Relaxed structures from a DFT study of H2 adsorbed on Ru(0001) precovered with 2.0 CH2CHCHCH2 per nm²

They can include metastable forms and reference structures, such as a clean host or a free molecule. Learned potentials proposed many of the starting structures, and made any amorphous part.

A slab (C8H14Ru64), relaxed in rev-vdW-DF2 with the first 32 atoms held:
86
Lattice="10.8425 0 0 -5.4212 9.3898 0 0 0 22.5" pbc="T T F"
Ru 0 1.565 6
Ru 2.711 1.565 6
Ru 5.421 1.565 6
Ru 8.132 1.565 6
Ru -1.355 3.912 6
Ru 1.355 3.912 6
Ru 4.066 3.912 6
Ru 6.777 3.912 6
Ru -2.711 6.26 6
Ru 0 6.26 6
Ru 2.711 6.26 6
Ru 5.421 6.26 6
Ru -4.066 8.607 6
Ru -1.355 8.607 6
Ru 1.355 8.607 6
Ru 4.066 8.607 6
Ru 1.355 0.783 8.138
Ru 4.066 0.783 8.138
Ru 6.777 0.783 8.138
Ru 9.487 0.783 8.138
Ru 0 3.13 8.138
Ru 2.711 3.13 8.138
Ru 5.421 3.13 8.138
Ru 8.132 3.13 8.138
Ru -1.355 5.477 8.138
Ru 1.355 5.477 8.138
Ru 4.066 5.477 8.138
Ru 6.777 5.477 8.138
Ru -2.711 7.825 8.138
Ru 0 7.825 8.138
Ru 2.711 7.825 8.138
Ru 5.421 7.825 8.138
Ru 1.358 3.901 10.242
Ru -4.043 8.623 10.223
Ru -0.009 1.547 10.293
Ru 2.713 1.579 10.271
Ru 5.431 1.563 10.261
Ru 8.143 1.565 10.293
Ru -1.352 3.919 10.267
Ru 4.058 3.907 10.265
Ru 6.78 3.914 10.276
Ru -2.703 6.259 10.274
Ru 0.013 6.267 10.261
Ru 2.711 6.261 10.273
Ru 5.42 6.257 10.269
Ru -1.352 8.591 10.262
Ru 1.356 8.607 10.276
Ru 4.065 8.591 10.255
Ru 1.357 0.783 12.328
Ru 6.751 0.8 12.309
Ru 0.009 3.129 12.316
Ru 8.104 3.137 12.318
Ru 2.714 3.151 12.327
Ru 5.433 3.159 12.316
Ru 4.08 5.455 12.313
Ru 6.745 5.464 12.307
Ru -2.734 7.831 12.307
Ru 0.001 7.846 12.321
Ru 2.684 7.834 12.338
Ru 4.082 0.804 12.412
Ru 9.442 0.81 12.428
Ru -1.411 5.5 12.441
Ru 1.355 5.483 12.415
Ru 5.428 7.815 12.387
H 4.284 0.391 14.066
H 3.854 1.251 14.051
C 1.114 4.156 14.2
C -4.39 8.659 14.193
H 0.257 3.427 14.321
H 1.163 0.381 14.355
C 3.942 8.971 14.409
C 0.793 5.532 14.511
C -0.588 6.011 14.504
C 5.131 8.126 14.474
C 9.348 1.004 14.592
C -1.752 5.183 14.582
H -3.535 8.123 14.639
H 2.987 8.437 14.592
H 2.024 3.732 14.653
H -0.704 7.072 14.768
H 8.408 1.451 14.929
H -1.647 4.138 14.894
H -2.676 5.646 14.941
H -0.602 1.468 15.022
H 5.046 7.178 15.013
H 1.522 6.127 15.07

A slab (C8H14Ru64), relaxed in rev-vdW-DF2 with the first 32 atoms held:
86
Lattice="10.8425 0 0 -5.4212 9.3898 0 0 0 22.5" pbc="T T F"
Ru 0 1.565 6
Ru 2.711 1.565 6
Ru 5.421 1.565 6
Ru 8.132 1.565 6
Ru -1.355 3.912 6
Ru 1.355 3.912 6
Ru 4.066 3.912 6
Ru 6.777 3.912 6
Ru -2.711 6.26 6
Ru 0 6.26 6
Ru 2.711 6.26 6
Ru 5.421 6.26 6
Ru -4.066 8.607 6
Ru -1.355 8.607 6
Ru 1.355 8.607 6
Ru 4.066 8.607 6
Ru 1.355 0.783 8.138
Ru 4.066 0.783 8.138
Ru 6.777 0.783 8.138
Ru 9.487 0.783 8.138
Ru 0 3.13 8.138
Ru 2.711 3.13 8.138
Ru 5.421 3.13 8.138
Ru 8.132 3.13 8.138
Ru -1.355 5.477 8.138
Ru 1.355 5.477 8.138
Ru 4.066 5.477 8.138
Ru 6.777 5.477 8.138
Ru -2.711 7.825 8.138
Ru 0 7.825 8.138
Ru 2.711 7.825 8.138
Ru 5.421 7.825 8.138
Ru -2.691 6.264 10.237
Ru 0.014 1.561 10.264
Ru 2.716 1.556 10.282
Ru 5.422 1.56 10.257
Ru 8.145 1.562 10.282
Ru -1.344 3.908 10.281
Ru 1.353 3.92 10.254
Ru 4.086 3.912 10.265
Ru 6.783 3.896 10.264
Ru 2.717 6.242 10.27
Ru 0.009 6.265 10.291
Ru 5.426 6.254 10.269
Ru -4.058 8.598 10.275
Ru -1.341 8.615 10.276
Ru 1.361 8.597 10.261
Ru 4.086 8.603 10.274
Ru 1.347 0.787 12.316
Ru 4.048 0.778 12.327
Ru 9.513 0.8 12.343
Ru 0.013 3.119 12.319
Ru 5.408 3.129 12.309
Ru 8.163 3.154 12.344
Ru -1.33 5.435 12.34
Ru 1.357 5.47 12.322
Ru 4.044 5.474 12.316
Ru 2.739 7.803 12.33
Ru -2.707 7.858 12.325
Ru 6.796 0.787 12.372
Ru 2.731 3.127 12.425
Ru 6.767 5.443 12.366
Ru -0.005 7.803 12.406
Ru 5.427 7.825 12.384
H 2.199 3.337 14.045
H 3.099 3.005 14.096
C -2.724 4.806 14.176
C 2.605 9.37 14.15
C -4.002 6.99 14.296
H -3.018 7.546 14.337
H -1.753 5.335 14.4
H 2.712 8.267 14.366
H 8.917 0.51 14.549
C 6.738 0.566 14.494
C 6.906 5.566 14.486
C 5.665 7.788 14.546
C 0.112 9.162 14.496
H 8.165 3.801 14.638
C 0.051 7.734 14.581
H 4.606 0.328 14.715
H 0.941 7.198 14.927
H -5.004 8.8 14.928
H 6.703 1.541 14.989
H 6.098 5.08 15.042
H -0.877 7.327 14.992
H 4.826 7.271 15.029

A slab (C8H14Ru64), relaxed in rev-vdW-DF2 with the first 32 atoms held:
86
Lattice="10.8425 0 0 -5.4212 9.3898 0 0 0 22.5" pbc="T T F"
Ru 0 1.565 6
Ru 2.711 1.565 6
Ru 5.421 1.565 6
Ru 8.132 1.565 6
Ru -1.355 3.912 6
Ru 1.355 3.912 6
Ru 4.066 3.912 6
Ru 6.777 3.912 6
Ru -2.711 6.26 6
Ru 0 6.26 6
Ru 2.711 6.26 6
Ru 5.421 6.26 6
Ru -4.066 8.607 6
Ru -1.355 8.607 6
Ru 1.355 8.607 6
Ru 4.066 8.607 6
Ru 1.355 0.783 8.138
Ru 4.066 0.783 8.138
Ru 6.777 0.783 8.138
Ru 9.487 0.783 8.138
Ru 0 3.13 8.138
Ru 2.711 3.13 8.138
Ru 5.421 3.13 8.138
Ru 8.132 3.13 8.138
Ru -1.355 5.477 8.138
Ru 1.355 5.477 8.138
Ru 4.066 5.477 8.138
Ru 6.777 5.477 8.138
Ru -2.711 7.825 8.138
Ru 0 7.825 8.138
Ru 2.711 7.825 8.138
Ru 5.421 7.825 8.138
Ru 0.032 1.564 10.253
Ru 2.721 1.562 10.282
Ru 5.426 1.557 10.264
Ru 8.133 1.569 10.28
Ru -1.349 3.911 10.28
Ru 1.355 3.92 10.263
Ru 4.078 3.909 10.273
Ru 6.791 3.905 10.281
Ru -2.704 6.259 10.259
Ru 0.011 6.255 10.272
Ru 2.713 6.25 10.259
Ru 5.431 6.261 10.287
Ru -4.067 8.617 10.279
Ru -1.359 8.61 10.256
Ru 1.373 8.613 10.261
Ru 4.074 8.603 10.261
Ru 1.388 0.767 12.334
Ru 4.086 0.791 12.344
Ru 6.744 0.795 12.34
Ru -0.01 3.144 12.332
Ru 5.446 3.158 12.323
Ru 6.759 5.443 12.317
Ru 1.386 5.476 12.324
Ru 4.072 5.485 12.322
Ru -2.724 7.817 12.32
Ru 2.712 7.776 12.304
Ru 9.468 0.785 12.374
Ru 2.742 3.144 12.415
Ru 8.122 3.129 12.351
Ru -1.363 5.47 12.388
Ru 0.045 7.827 12.37
Ru 5.423 7.806 12.386
H 2.381 3.664 14.014
H 2.968 2.901 14.097
C -1.268 2.198 14.178
C -0.092 9.282 14.178
C -1.341 7.092 14.3
H -2.297 7.694 14.342
C 5.381 9.382 14.338
H 4.367 0.447 14.392
H 0.93 0.56 14.398
H -0.313 2.756 14.398
C 9.603 0.773 14.494
C -0.134 7.855 14.491
H 6.166 0.45 14.639
H 8.716 2.753 14.606
C -1.458 5.678 14.551
C 5.449 7.961 14.566
H -2.424 5.328 14.929
H 8.76 0.325 15.029
H -0.594 5.201 15.032
H 0.689 7.397 15.048
H 4.556 7.493 14.995
H 6.382 7.567 14.979

A slab (C8H14Ru64), relaxed in rev-vdW-DF2 with the first 32 atoms held:
86
Lattice="10.8425 0 0 -5.4212 9.3898 0 0 0 22.5" pbc="T T F"
Ru 0 1.565 6
Ru 2.711 1.565 6
Ru 5.421 1.565 6
Ru 8.132 1.565 6
Ru -1.355 3.912 6
Ru 1.355 3.912 6
Ru 4.066 3.912 6
Ru 6.777 3.912 6
Ru -2.711 6.26 6
Ru 0 6.26 6
Ru 2.711 6.26 6
Ru 5.421 6.26 6
Ru -4.066 8.607 6
Ru -1.355 8.607 6
Ru 1.355 8.607 6
Ru 4.066 8.607 6
Ru 1.355 0.783 8.138
Ru 4.066 0.783 8.138
Ru 6.777 0.783 8.138
Ru 9.487 0.783 8.138
Ru 0 3.13 8.138
Ru 2.711 3.13 8.138
Ru 5.421 3.13 8.138
Ru 8.132 3.13 8.138
Ru -1.355 5.477 8.138
Ru 1.355 5.477 8.138
Ru 4.066 5.477 8.138
Ru 6.777 5.477 8.138
Ru -2.711 7.825 8.138
Ru 0 7.825 8.138
Ru 2.711 7.825 8.138
Ru 5.421 7.825 8.138
Ru 2.71 1.558 10.238
Ru 0.016 1.566 10.28
Ru 5.434 1.569 10.276
Ru 8.13 1.562 10.265
Ru -1.347 3.901 10.274
Ru 1.363 3.907 10.288
Ru 4.086 3.897 10.262
Ru 6.782 3.915 10.286
Ru -2.707 6.245 10.259
Ru 0.019 6.254 10.268
Ru 2.715 6.258 10.28
Ru 5.434 6.261 10.256
Ru -4.056 8.604 10.251
Ru -1.338 8.602 10.269
Ru 1.369 8.608 10.275
Ru 4.073 8.599 10.283
Ru 1.38 0.79 12.309
Ru 6.76 0.795 12.328
Ru 2.718 3.137 12.32
Ru 5.42 3.133 12.322
Ru 8.143 3.125 12.343
Ru 1.379 5.44 12.328
Ru 4.047 5.446 12.306
Ru -1.31 5.484 12.342
Ru 0.01 7.794 12.323
Ru 5.446 7.808 12.322
Ru 4.084 0.798 12.407
Ru 9.541 0.782 12.383
Ru 0.017 3.144 12.351
Ru 6.751 5.446 12.413
Ru -2.686 7.809 12.362
Ru 2.711 7.794 12.392
H 3.467 1.148 13.951
H 4.387 0.732 14.074
C 9.379 2.19 14.186
C -1.58 6.969 14.177
C 2.739 9.375 14.332
H 7.197 0.563 14.386
H 8.404 2.723 14.39
H -1.467 5.86 14.377
C 6.745 6.747 14.433
C 9.361 0.765 14.502
C -2.885 7.545 14.472
H -0.623 2.757 14.627
C 6.685 5.322 14.58
H 5.814 7.312 14.63
H -0.716 7.504 14.612
C 2.65 7.957 14.568
H 5.735 4.904 14.927
H 1.697 7.579 14.95
H 7.564 4.82 14.994
H 3.517 7.479 15.037
H -2.933 8.507 14.989
H 10.199 0.331 15.058

A slab (C8H14Ru64), relaxed in rev-vdW-DF2 with the first 32 atoms held:
86
Lattice="10.8425 0 0 -5.4212 9.3898 0 0 0 22.5" pbc="T T F"
Ru 0 1.565 6
Ru 2.711 1.565 6
Ru 5.421 1.565 6
Ru 8.132 1.565 6
Ru -1.355 3.912 6
Ru 1.355 3.912 6
Ru 4.066 3.912 6
Ru 6.777 3.912 6
Ru -2.711 6.26 6
Ru 0 6.26 6
Ru 2.711 6.26 6
Ru 5.421 6.26 6
Ru -4.066 8.607 6
Ru -1.355 8.607 6
Ru 1.355 8.607 6
Ru 4.066 8.607 6
Ru 1.355 0.783 8.138
Ru 4.066 0.783 8.138
Ru 6.777 0.783 8.138
Ru 9.487 0.783 8.138
Ru 0 3.13 8.138
Ru 2.711 3.13 8.138
Ru 5.421 3.13 8.138
Ru 8.132 3.13 8.138
Ru -1.355 5.477 8.138
Ru 1.355 5.477 8.138
Ru 4.066 5.477 8.138
Ru 6.777 5.477 8.138
Ru -2.711 7.825 8.138
Ru 0 7.825 8.138
Ru 2.711 7.825 8.138
Ru 5.421 7.825 8.138
Ru 2.712 1.548 10.284
Ru 0.002 1.561 10.271
Ru 5.433 1.562 10.284
Ru 8.135 1.56 10.26
Ru -1.347 3.903 10.264
Ru 1.364 3.9 10.252
Ru 4.065 3.91 10.273
Ru 6.788 3.916 10.264
Ru 5.422 6.243 10.284
Ru -2.699 6.257 10.284
Ru 0.003 6.255 10.26
Ru 2.713 6.256 10.27
Ru -4.067 8.605 10.273
Ru -1.345 8.611 10.264
Ru 1.363 8.597 10.264
Ru 4.074 8.595 10.252
Ru 4.097 0.779 12.324
Ru 6.765 0.774 12.346
Ru 2.752 3.093 12.336
Ru 5.455 3.116 12.316
Ru -0.025 3.153 12.339
Ru 8.105 3.153 12.317
Ru -1.368 5.469 12.346
Ru 6.808 5.474 12.325
Ru -2.678 7.811 12.315
Ru -0.026 7.848 12.317
Ru 2.685 7.848 12.339
Ru 5.462 7.788 12.336
Ru 1.385 0.77 12.386
Ru 9.469 0.808 12.382
Ru 1.336 5.503 12.384
Ru 4.096 5.464 12.385
C 0.214 4.631 14.181
C 2.917 9.322 14.181
H 2.716 3.481 14.326
C 2.743 4.616 14.282
H 5.421 8.181 14.328
C 5.446 9.315 14.285
H 0.198 3.513 14.366
H 2.903 8.205 14.368
C 9.603 0.588 14.495
C 1.481 5.282 14.496
H 7.446 0.391 14.642
C 1.309 0.523 14.554
H -0.676 5.092 14.643
C 4.027 5.213 14.552
H 4.821 4.538 14.887
H -3.32 9.238 14.893
H 1.304 1.485 15.079
H 9.589 1.516 15.074
H 1.47 6.208 15.077
H 4.022 6.174 15.079
H -0.228 8.174 15.393
H -0.028 8.064 16.114

A slab (C8H14Ru64), relaxed in rev-vdW-DF2 with the first 32 atoms held:
86
Lattice="10.8425 0 0 -5.4212 9.3898 0 0 0 22.5" pbc="T T F"
Ru 0 1.565 6
Ru 2.711 1.565 6
Ru 5.421 1.565 6
Ru 8.132 1.565 6
Ru -1.355 3.912 6
Ru 1.355 3.912 6
Ru 4.066 3.912 6
Ru 6.777 3.912 6
Ru -2.711 6.26 6
Ru 0 6.26 6
Ru 2.711 6.26 6
Ru 5.421 6.26 6
Ru -4.066 8.607 6
Ru -1.355 8.607 6
Ru 1.355 8.607 6
Ru 4.066 8.607 6
Ru 1.355 0.783 8.138
Ru 4.066 0.783 8.138
Ru 6.777 0.783 8.138
Ru 9.487 0.783 8.138
Ru 0 3.13 8.138
Ru 2.711 3.13 8.138
Ru 5.421 3.13 8.138
Ru 8.132 3.13 8.138
Ru -1.355 5.477 8.138
Ru 1.355 5.477 8.138
Ru 4.066 5.477 8.138
Ru 6.777 5.477 8.138
Ru -2.711 7.825 8.138
Ru 0 7.825 8.138
Ru 2.711 7.825 8.138
Ru 5.421 7.825 8.138
Ru -0.003 1.556 10.231
Ru 5.418 1.557 10.231
Ru 2.703 1.562 10.271
Ru 8.125 1.562 10.271
Ru -1.346 3.905 10.284
Ru 1.364 3.901 10.271
Ru 4.075 3.905 10.283
Ru 6.785 3.902 10.272
Ru -2.703 6.255 10.264
Ru 0.007 6.261 10.27
Ru 2.718 6.255 10.264
Ru 5.428 6.26 10.27
Ru -4.048 8.605 10.263
Ru -1.342 8.593 10.284
Ru 1.373 8.605 10.262
Ru 4.079 8.594 10.283
Ru 4.061 0.791 12.325
Ru 9.484 0.792 12.325
Ru 0.01 3.14 12.335
Ru 5.431 3.141 12.336
Ru 2.714 3.153 12.321
Ru 8.136 3.153 12.321
Ru -1.36 5.44 12.319
Ru 1.373 5.439 12.313
Ru 4.062 5.439 12.319
Ru 6.794 5.439 12.313
Ru -2.709 7.795 12.317
Ru 2.712 7.795 12.317
Ru 1.361 0.781 12.404
Ru 6.783 0.782 12.4
Ru -0.003 7.759 12.447
Ru 5.417 7.758 12.445
C 0.056 1.269 14.157
C 5.473 1.281 14.15
H 4.408 0.896 14.294
H 9.831 0.889 14.296
C 1.1 0.319 14.498
C 6.523 0.34 14.495
C -4.571 8.267 14.503
C 0.862 8.286 14.502
H 0.131 2.273 14.611
H 5.543 2.288 14.6
C -0.421 7.66 14.592
C 4.983 7.651 14.589
H -3.706 7.647 14.78
H 1.732 7.674 14.779
H -1.28 8.266 14.899
H 4.128 8.263 14.894
H -0.451 6.633 14.964
H 4.942 6.623 14.958
H 1.956 0.677 15.079
H 7.376 0.705 15.076
H 2.187 5.218 15.538
H 2.104 5.441 16.255

A slab (C8H14Ru64), relaxed in rev-vdW-DF2 with the first 32 atoms held:
86
Lattice="10.8425 0 0 -5.4212 9.3898 0 0 0 22.5" pbc="T T F"
Ru 0 1.565 6
Ru 2.711 1.565 6
Ru 5.421 1.565 6
Ru 8.132 1.565 6
Ru -1.355 3.912 6
Ru 1.355 3.912 6
Ru 4.066 3.912 6
Ru 6.777 3.912 6
Ru -2.711 6.26 6
Ru 0 6.26 6
Ru 2.711 6.26 6
Ru 5.421 6.26 6
Ru -4.066 8.607 6
Ru -1.355 8.607 6
Ru 1.355 8.607 6
Ru 4.066 8.607 6
Ru 1.355 0.783 8.138
Ru 4.066 0.783 8.138
Ru 6.777 0.783 8.138
Ru 9.487 0.783 8.138
Ru 0 3.13 8.138
Ru 2.711 3.13 8.138
Ru 5.421 3.13 8.138
Ru 8.132 3.13 8.138
Ru -1.355 5.477 8.138
Ru 1.355 5.477 8.138
Ru 4.066 5.477 8.138
Ru 6.777 5.477 8.138
Ru -2.711 7.825 8.138
Ru 0 7.825 8.138
Ru 2.711 7.825 8.138
Ru 5.421 7.825 8.138
Ru 1.353 3.9 10.233
Ru -4.049 8.619 10.229
Ru -0.009 1.548 10.287
Ru 2.718 1.575 10.276
Ru 5.421 1.557 10.267
Ru 8.14 1.565 10.285
Ru -1.354 3.918 10.27
Ru 4.057 3.911 10.272
Ru 6.782 3.913 10.27
Ru -2.702 6.257 10.269
Ru 0.014 6.262 10.252
Ru 2.709 6.26 10.273
Ru 5.421 6.255 10.272
Ru -1.354 8.601 10.275
Ru 1.361 8.606 10.281
Ru 4.064 8.591 10.255
Ru 1.375 0.779 12.342
Ru 4.071 0.794 12.324
Ru 6.726 0.8 12.317
Ru 0.005 3.126 12.317
Ru 2.722 3.128 12.331
Ru 5.418 3.139 12.322
Ru 8.099 3.136 12.318
Ru 4.083 5.458 12.316
Ru 6.747 5.455 12.309
Ru -2.723 7.846 12.313
Ru 2.689 7.831 12.34
Ru -0.012 7.861 12.325
Ru 9.436 0.814 12.427
Ru -1.406 5.5 12.435
Ru 1.356 5.484 12.406
Ru 5.426 7.811 12.388
C 1.15 4.128 14.181
C -4.404 8.661 14.197
H 0.276 3.421 14.318
H 1.158 0.385 14.354
C 3.927 8.986 14.407
C 0.868 5.513 14.504
C -0.497 6.031 14.496
C 5.114 8.137 14.474
C 9.343 1.02 14.589
H 2.055 3.681 14.625
C -1.685 5.243 14.593
H 2.971 8.458 14.596
H -0.582 7.101 14.74
H -3.553 8.127 14.65
H 8.406 1.474 14.927
H -1.607 4.199 14.912
H -0.603 1.477 15.018
H -2.591 5.739 14.953
H 5.025 7.19 15.016
H 1.615 6.085 15.061
H 3.99 0.162 15.781
H -1.684 9.331 16.456

A slab (C8H14Ru64), relaxed in rev-vdW-DF2 with the first 32 atoms held:
86
Lattice="10.8425 0 0 -5.4212 9.3898 0 0 0 22.5" pbc="T T F"
Ru 0 1.565 6
Ru 2.711 1.565 6
Ru 5.421 1.565 6
Ru 8.132 1.565 6
Ru -1.355 3.912 6
Ru 1.355 3.912 6
Ru 4.066 3.912 6
Ru 6.777 3.912 6
Ru -2.711 6.26 6
Ru 0 6.26 6
Ru 2.711 6.26 6
Ru 5.421 6.26 6
Ru -4.066 8.607 6
Ru -1.355 8.607 6
Ru 1.355 8.607 6
Ru 4.066 8.607 6
Ru 1.355 0.783 8.138
Ru 4.066 0.783 8.138
Ru 6.777 0.783 8.138
Ru 9.487 0.783 8.138
Ru 0 3.13 8.138
Ru 2.711 3.13 8.138
Ru 5.421 3.13 8.138
Ru 8.132 3.13 8.138
Ru -1.355 5.477 8.138
Ru 1.355 5.477 8.138
Ru 4.066 5.477 8.138
Ru 6.777 5.477 8.138
Ru -2.711 7.825 8.138
Ru 0 7.825 8.138
Ru 2.711 7.825 8.138
Ru 5.421 7.825 8.138
Ru 0.016 1.569 10.272
Ru 2.725 1.55 10.26
Ru 5.423 1.569 10.281
Ru 8.132 1.567 10.258
Ru -1.349 3.905 10.274
Ru 1.357 3.911 10.281
Ru 4.083 3.908 10.269
Ru 6.782 3.916 10.279
Ru -2.706 6.247 10.256
Ru 0.018 6.25 10.261
Ru 2.714 6.256 10.28
Ru 5.433 6.262 10.258
Ru -4.061 8.604 10.254
Ru -1.34 8.606 10.26
Ru 1.372 8.609 10.278
Ru 4.072 8.604 10.281
Ru 1.393 0.794 12.31
Ru 4.072 0.813 12.32
Ru 6.73 0.785 12.339
Ru 0.021 3.148 12.349
Ru 2.724 3.12 12.327
Ru 5.406 3.11 12.325
Ru 8.139 3.127 12.345
Ru 1.375 5.439 12.329
Ru -1.313 5.486 12.341
Ru 4.044 5.451 12.311
Ru -0.004 7.816 12.319
Ru 5.442 7.812 12.324
Ru 9.539 0.791 12.39
Ru 6.753 5.446 12.41
Ru -2.682 7.828 12.372
Ru 2.707 7.796 12.39
C 9.344 2.178 14.183
C -1.581 7.002 14.186
C 2.688 9.372 14.32
H 7.142 0.56 14.374
H 8.369 2.719 14.374
H -1.467 5.893 14.378
C 6.748 6.776 14.444
C 9.312 0.756 14.503
C -2.884 7.576 14.483
H -0.658 2.741 14.63
C 6.691 5.352 14.581
H 5.814 7.339 14.634
H -0.718 7.535 14.623
C 2.597 7.956 14.563
H 5.743 4.928 14.924
H 1.64 7.578 14.932
H 7.572 4.85 14.993
H 3.459 7.482 15.046
H -2.932 8.546 14.987
H 10.137 0.317 15.072
H 4.832 0.629 15.574
H 4.95 0.282 16.234
